Relaxed structures: amorphous Ge31As19Te50

A learned potential made each cell by melting and quenching, and set its density. DFT then relaxed only the atoms.

A cell of the glass (As16Ge25Te41), relaxed in r2SCAN-D3:
82
Lattice="13.8156 0 0 0 13.8156 0 0 0 13.8156" pbc="T T T"
Te 10.313 2.936 0.005
Te 2.996 1.352 0.152
Te 8.309 12.219 0.475
Ge 6.465 10.372 0.628
Ge 0.543 0.403 0.907
As 6.749 0.496 1.026
Ge 7.903 6.95 0.97
Ge 0.406 9.745 1.052
Te 10.346 6.747 1.797
Te 3.107 8.599 1.757
Ge 4.648 6.476 1.93
Te 1.649 12.064 2.348
Te 0.269 2.565 2.514
As 8.565 1.136 2.654
Te 5.14 13.251 2.835
Te 13.714 6.348 2.869
As 12.783 8.843 2.932
As 6.152 9.751 3.018
As 6.696 7.306 3.062
Te 3.61 4.6 3.348
Te 11.427 13.15 3.301
As 8.449 10.676 3.566
Te 7.122 3.068 3.723
Ge 7.526 12.995 3.825
Ge 13.647 12.107 4.199
Ge 12.633 1.46 4.315
As 0.294 9.79 4.794
Ge 12.193 5.679 4.983
Te 10.109 7.144 4.984
Te 11.019 3.316 5.168
Te 3.01 8.069 5.447
Te 4.337 5.585 5.833
Te 0.455 0.166 5.934
Ge 6.87 2.053 6.098
Te 8.501 10.271 6.219
Te 4.017 12.007 6.174
Te 7.848 13.456 6.35
As 6.754 8.362 6.503
Te 12.322 9.36 6.7
Te 4.35 2.084 6.77
Ge 4.578 9.559 6.926
Te 0.869 3.641 7.057
Te 13.591 6.24 7.132
Te 8.244 3.661 7.959
Te 0.483 10.793 8.132
Ge 4.592 13.641 8.196
Te 10.702 0.231 8.446
Te 7.687 7.829 8.903
As 13.388 0.31 9.099
Ge 6.965 0.191 9.187
Ge 13.486 2.841 9.218
Te 4.427 5.226 9.292
Te 3.721 9.406 9.396
Ge 9.916 2.417 9.754
As 11.542 4.252 9.809
Te 2.513 13.549 9.855
Ge 6.577 3.965 10.026
Te 10.925 9.765 9.991
Ge 5.369 7.552 10.057
Te 7.47 11.629 10.13
Ge 10.004 12.15 10.328
Ge 13.494 10.032 10.532
Te 0.349 7.464 10.575
Te 1.456 3.87 10.909
Ge 3.332 1.8 11.428
Te 8.162 5.464 11.458
Te 6.339 1.833 11.617
Te 13.041 0.382 11.811
Ge 9.127 1.525 11.965
Ge 11.822 4.408 12.274
Ge 5.339 7.717 12.495
As 10.598 13.296 12.456
Ge 0.299 11.526 12.566
Te 11.21 6.934 12.844
As 3.314 9.068 12.941
As 7.518 8.664 13.051
As 0.281 4.377 13.177
Ge 0.112 7.034 13.232
Te 4.422 11.398 13.219
As 4.805 5.52 13.463
As 7.139 4.754 13.793
Te 11.867 10.789 13.785

A cell of the glass (As14Ge24Te39), relaxed in r2SCAN-D3:
77
Lattice="13.5391 0 0 0 13.5391 0 0 0 13.5391" pbc="T T T"
Te 1.741 11.272 0.037
Te 4.035 8.541 0.113
Te 2.691 4.119 0.243
Ge 8.818 0.425 0.348
Ge 12.867 0.518 0.526
Ge 7.4 11.904 0.833
Te 4.883 12.623 1.134
Te 5.997 5.366 1.707
As 10.747 0.546 1.94
Te 12.621 5.391 1.858
Te 1.389 0.575 2.12
As 4.421 3.268 2.127
Te 12.388 10.458 2.101
Te 8.94 8.143 2.238
Ge 8.403 10.68 2.748
Ge 1.254 11.426 2.964
Ge 10.566 11.894 3.123
Te 9.062 4.063 3.579
Te 6.978 0.68 3.699
Ge 10.966 2.279 3.748
As 13.137 3.463 3.672
Te 4.065 9.091 3.937
Ge 12.252 6.712 4.066
Te 0.998 7.899 4.159
Ge 5.276 12.007 4.342
Te 3.437 3.788 4.51
As 10.376 8.312 4.45
Ge 3.05 1.147 4.703
As 7.039 6.346 5.132
Te 7.511 10.715 5.236
Ge 0.24 12.205 5.323
Ge 5.893 8.496 5.525
As 12.495 4.86 5.673
Te 10.996 12.1 5.727
Ge 10.351 1.119 5.91
As 7.92 1.723 5.884
Ge 10.041 4.891 5.859
Te 0.755 1.115 6.186
As 9.12 7.133 6.199
Ge 0.915 8.316 6.732
Te 4.506 13.046 6.73
Te 6.405 4.968 7.236
Te 1.579 10.812 7.166
Ge 6.846 0.294 7.606
Te 12.027 8.011 7.744
Te 2.411 6.469 7.869
Te 4.908 8.976 7.902
Te 9.1 3.867 8.097
Te 11.228 1.79 8.369
Te 8.126 11.74 8.548
As 0.409 4.944 8.637
Te 2.007 2.98 9.306
Te 5.946 1.977 9.416
Te 8.632 7.541 9.839
Ge 6.084 7.849 9.967
Ge 13.374 1.834 10.263
Ge 12.743 7.931 10.299
Te 1.383 9.366 10.414
Te 4.321 11.501 10.441
Te 0.485 12.881 10.463
Te 4.938 5.604 10.667
Ge 7.868 12.356 11.039
Te 13.434 5.617 11.142
Te 10.095 0.03 11.643
Ge 6.294 0.668 11.62
Te 8.294 3.642 11.634
Ge 5.571 9.598 11.696
Te 11.318 8.926 12.212
As 4.109 13.391 12.27
Ge 9.006 7.526 12.549
As 7.796 10.377 12.483
Te 12.43 2.663 12.638
As 12.854 11.979 12.688
As 1.378 8.73 12.928
Ge 4.478 5.879 13.206
As 7.103 2.205 13.41
Te 9.84 5.025 13.418

A cell of the glass (As16Ge25Te40), relaxed in r2SCAN-D3:
81
Lattice="13.7493 0 0 0 13.7493 0 0 0 13.7493" pbc="T T T"
Ge 10.576 0.043 0.167
As 7.987 2.862 0.407
Te 2.152 1.673 0.478
Ge 2.273 4.293 0.627
Te 11.915 2.179 0.731
Te 11.389 8.179 1.113
Ge 0.095 7.384 1.395
Te 4.762 4.461 1.484
Te 0.017 12.387 1.627
Ge 5.162 7.828 1.713
Te 4.19 10.585 1.894
Te 6.322 0.48 2.084
Ge 6.904 11.207 2.082
As 9.81 12.437 2.124
Ge 0.187 1.257 2.371
Te 0.329 4.875 2.371
Te 7.841 8.276 2.444
Te 9.548 3.046 2.609
Ge 8.686 0.549 3.251
Te 0.784 9.002 3.293
Ge 11.961 9.537 3.291
As 11.886 12.045 3.451
Te 3.719 3.478 3.875
Ge 5.092 1.233 4.323
Te 7.586 4.11 4.454
Ge 4.182 11.041 4.545
Te 11.621 5.667 4.661
Te 3.02 13.38 4.843
Ge 7.344 8.852 4.954
Ge 0.519 5.585 5.11
Te 5.104 7.438 5.236
Ge 11.257 8.168 5.275
Te 6.662 11.38 5.31
Ge 12.953 0.718 5.404
As 8.71 0.438 5.683
Te 10.72 2.098 5.893
As 6.892 2.097 5.966
Te 0.82 2.96 6.012
As 3.3 9.129 5.966
As 9.211 8.524 6.64
Te 9.911 11.046 6.731
Te 13.261 8.726 6.914
Te 4.315 3.934 7.411
Te 13.396 12.778 7.645
Te 10.75 5.638 8.148
As 4.311 9.425 8.269
Ge 1.787 4.055 8.428
As 4.531 12.82 8.353
As 13.1 6.608 8.613
Ge 11.786 10.655 8.623
Te 8.124 2.716 8.889
Te 7.019 6.936 8.943
Te 6.879 12.011 9.109
Te 3.154 7.299 9.34
As 2.92 11.189 9.332
Ge 5.56 2.949 9.44
Te 11.887 2.547 9.748
Te 1.836 1.706 9.828
Ge 12.438 0.015 9.891
Ge 4.323 0.9 9.949
Ge 9.246 6.389 10.198
Te 10.268 12.483 10.544
Ge 5.282 6.568 10.854
Ge 12.559 7.512 10.913
Te 10.252 8.692 10.929
Ge 9.533 2.713 11.145
Te 4.012 10.279 11.571
Ge 6.055 11.905 11.584
Te 5.146 4.122 11.765
As 0.12 13.177 11.809
Te 0.498 9.245 11.917
Ge 0.184 1.981 12.22
As 1.668 5.493 12.225
Te 4.853 0.319 12.392
Te 12.734 5.333 12.407
Te 9.131 4.988 12.512
As 8.627 0.972 12.729
As 11.871 12.068 12.766
Te 6.212 7.946 12.873
Te 7.89 11.233 13.229
As 1.88 7.65 13.444

A cell of the glass (As14Ge24Te39), relaxed in r2SCAN-D3:
77
Lattice="13.5391 0 0 0 13.5391 0 0 0 13.5391" pbc="T T T"
Te 10.295 5.517 0.116
Te 6.89 10.106 0.064
As 11.27 2.027 0.287
Te 1.77 11.232 0.282
Ge 5.015 8.088 0.417
Te 13.366 7.949 0.742
Ge 0.343 13.031 1.459
Te 1.718 1.686 2.031
Te 9.868 12.257 2.058
Ge 8.376 10.062 2.202
Te 4.823 12.629 2.329
Ge 9.799 3.967 2.48
Ge 2.925 10.864 2.557
Te 12.085 2.754 2.674
Te 7.723 2.213 2.849
As 1.086 6.94 2.785
Te 10.068 8.208 2.76
Te 6.855 6.107 2.98
Te 3.336 8.34 3.24
Te 12.538 12.064 3.475
Ge 8.012 13.134 3.846
Te 6.636 9.951 4.251
Ge 2.756 1.674 4.491
Te 3.348 4.28 4.456
As 9.995 5.328 4.562
As 13.052 7.658 4.656
Te 1.731 11.743 4.718
Ge 8.319 7.558 4.767
Ge 5.861 4.732 4.943
Ge 4.185 13.113 4.903
As 12.483 5.221 4.956
As 7.151 2.678 5.367
Te 0.486 1.653 5.877
As 10.013 10.66 6.022
As 9.348 3.504 6.149
Te 9.596 13.236 6.077
Te 1.587 7.647 6.288
Ge 6.407 11.654 6.512
Te 6.166 6.131 7.15
Te 4.246 10.205 7.293
As 12.023 5 7.405
Te 12.216 10.358 7.387
As 10.475 6.938 7.636
Ge 8.587 5.266 7.73
Te 8.184 9.781 7.768
Te 4.122 1.118 8.061
Ge 1.682 2.021 8.111
Ge 0.564 6.098 8.13
Te 2.408 4.403 8.923
Ge 3.706 12.184 8.853
Te 7.879 1.686 9.207
Te 11.56 0.534 9.357
Ge 11.267 11.447 9.573
Te 1.305 11.668 9.676
Ge 0.613 0.639 9.873
As 7.952 4.585 10.008
As 8.9 10.912 10.033
Ge 10.829 7.22 10.089
Te 0.017 7.749 10.168
Te 7.237 7.32 10.443
Te 12.516 3.887 10.574
Te 5.606 11.953 10.584
Ge 10.222 4.966 11.035
Ge 6.375 0.858 11.208
Ge 9.733 1.769 11.317
As 9.672 8.978 11.417
Ge 4.603 4.823 11.52
Te 3.584 8.822 11.705
Te 11.925 10.51 11.914
Te 1.374 1.426 12.253
Ge 1.637 7.285 12.478
Te 4.871 2.392 12.638
Te 8.231 0.239 12.889
Te 6.68 6.133 12.897
As 12.659 0.228 13.018
Te 2.619 5.092 13.337
Ge 12.744 4.072 13.404

A cell of the glass (As16Ge25Te40), relaxed in r2SCAN-D3:
81
Lattice="13.7493 0 0 0 13.7493 0 0 0 13.7493" pbc="T T T"
Ge 9.531 6.818 0.02
Te 5.236 6.138 0.119
Te 3.544 12.648 0.122
Ge 11.432 4.056 0.435
Te 0.583 9.367 0.593
Te 6.374 13.748 0.758
As 5.251 3.693 1.096
As 0.887 3.702 1.722
Ge 7.624 3.161 1.845
As 4.121 0.772 1.904
Te 9.955 0.716 2.152
Ge 11.509 12.153 2.23
Te 1.955 6.112 2.4
Te 9.533 7.227 2.571
As 12.386 4.085 2.724
Te 0.165 13.659 2.746
Te 4.291 9.014 2.771
Ge 2.66 11.092 2.826
Te 8.218 10.79 3.065
Ge 8.121 5.166 3.314
Ge 12.006 1.712 3.407
As 4.446 4.203 3.425
Ge 7.23 13.253 3.448
As 5.879 6.192 3.504
Te 4.304 12.977 4.02
Te 12.191 9.516 4.097
Te 5.963 2.471 4.824
Te 1.762 2.748 4.911
Te 1.167 6.122 5.066
Ge 0.241 12.762 5.288
Ge 4.807 9.334 5.422
Ge 7.329 10.156 5.431
Te 11.551 11.834 5.499
Te 9.236 4.556 5.585
Ge 0.375 8.625 5.632
Te 1.936 10.805 5.697
Te 11.529 1.537 6.008
Te 5.439 6.718 6.038
Ge 0.383 1.258 6.387
Te 9.328 8.553 6.506
Te 7.9 12.529 6.484
Ge 7.975 6.356 6.916
Ge 4.705 2.126 7.119
As 3.811 13.512 7.286
Te 3.241 4.136 8.085
Te 13.421 8.164 8.109
Ge 6.13 13.315 8.225
As 6.877 1.93 8.432
Te 3.722 9.236 8.623
Ge 2.119 7.075 8.711
Ge 0.689 1.38 8.814
Ge 8.297 9.328 8.964
Te 13.599 3.815 9.289
Te 8.047 5.616 9.439
Te 10.393 10.955 9.585
Te 2.884 0.282 9.702
As 10.612 1.336 9.677
Te 12.681 13.472 9.702
As 9.614 7.579 10.239
Ge 5.51 8.333 10.393
Te 6.085 11.863 10.379
Ge 4.011 3.831 10.581
As 11.526 3.363 10.785
Te 0.748 10.662 10.803
Te 6.165 2.41 10.897
Ge 8.59 11.998 11.139
As 1.825 6.606 11.223
As 4.233 6.167 11.376
Te 9.264 0.679 11.87
As 8.064 8.062 12.162
Ge 2.02 8.812 12.2
Ge 12.089 9.995 12.193
Te 2.56 2.557 12.385
Te 4.479 9.455 12.643
As 12.575 2.389 12.826
As 0.571 4.159 12.988
Te 12.045 6.429 13.109
Te 12.086 12.556 13.222
Te 8.64 10.433 13.261
Ge 0.915 11.809 13.272
Te 8.872 4.228 13.454

A cell of the glass (As16Ge26Te41), relaxed in r2SCAN-D3:
83
Lattice="13.8618 0 0 0 13.8618 0 0 0 13.8618" pbc="T T T"
Ge 0.912 10.919 0.1
As 0.317 5.135 0.267
Te 2.974 4.859 0.423
Ge 7.451 11.765 0.423
Te 13.656 2.509 0.505
Te 13.378 12.9 1.132
Ge 7.182 0.225 1.402
Ge 9.39 6.421 1.474
Ge 5.98 8.527 1.46
Ge 10.897 11.684 1.702
Te 2.876 10.498 1.754
Te 3.607 0.994 1.885
Te 9.814 0.346 2.014
As 7.603 10.141 2.264
Ge 13.136 8.638 2.599
Ge 4.97 3.227 2.831
Te 10.579 8.227 3.216
Te 4.779 7.111 3.271
Ge 1.573 1.938 3.52
Te 12.742 4.765 3.574
Te 8.496 5.081 3.553
Te 0.731 6.794 3.749
Te 6.602 11.949 3.882
Te 13.617 10.802 3.96
Te 12.368 0.714 4.611
Ge 9.778 1.674 4.641
Ge 9.203 11.712 4.565
Te 6.367 1.734 4.69
Ge 10.682 5.968 4.721
Te 3.125 3.904 4.835
As 6.084 8.294 5.226
Te 2.242 13.847 5.28
As 4.29 9.995 5.627
Ge 4.079 1.687 5.916
Ge 13.322 2.825 6.024
As 13.249 9.306 6.257
Te 8.992 9.665 6.477
Te 8.937 13.622 6.467
Te 5.523 6.354 6.887
Te 10.798 3.203 7.11
As 2.993 8.708 7.132
As 10.036 5.716 7.153
Ge 11.52 13.375 7.291
Te 0.286 6.596 7.442
Te 1.229 10.604 7.583
Ge 5.57 11.249 7.6
Te 11.278 10.538 7.725
Te 0.354 1.139 8.297
As 4.004 1.671 8.379
As 0.958 3.808 8.652
Ge 11.957 6.265 8.663
Te 3.759 12.942 8.702
Te 6.571 1.961 8.932
Ge 6.739 7.631 8.891
Te 4.614 9.464 9.427
As 3.099 6.102 9.607
Te 7.597 11.944 9.686
Te 10.398 0.497 9.851
As 12.781 4.253 9.989
Te 8.978 4.394 10.172
Ge 12.675 1.652 10.34
Te 11.236 7.894 10.522
As 2.411 3.941 10.68
Te 5.431 6.231 10.838
Ge 6.011 0.02 10.901
Te 13.055 11.891 10.929
Ge 6.598 3.632 11.188
As 6.723 10.007 11.159
Te 1.617 7.549 11.273
As 1.598 11.363 11.632
Ge 0.564 5.22 11.679
Te 2.342 0.155 11.929
Ge 9.682 6.246 11.905
Ge 13.502 0.347 12.372
Ge 10.39 0.191 12.63
Te 7.889 1.179 12.701
As 5.486 11.32 12.81
Te 9.777 11.4 12.994
Te 7.595 7.348 13.56
As 4.287 9.37 13.717
Ge 2.414 2.282 13.779
Te 10.893 4.885 13.853
Te 13.161 8.829 13.854
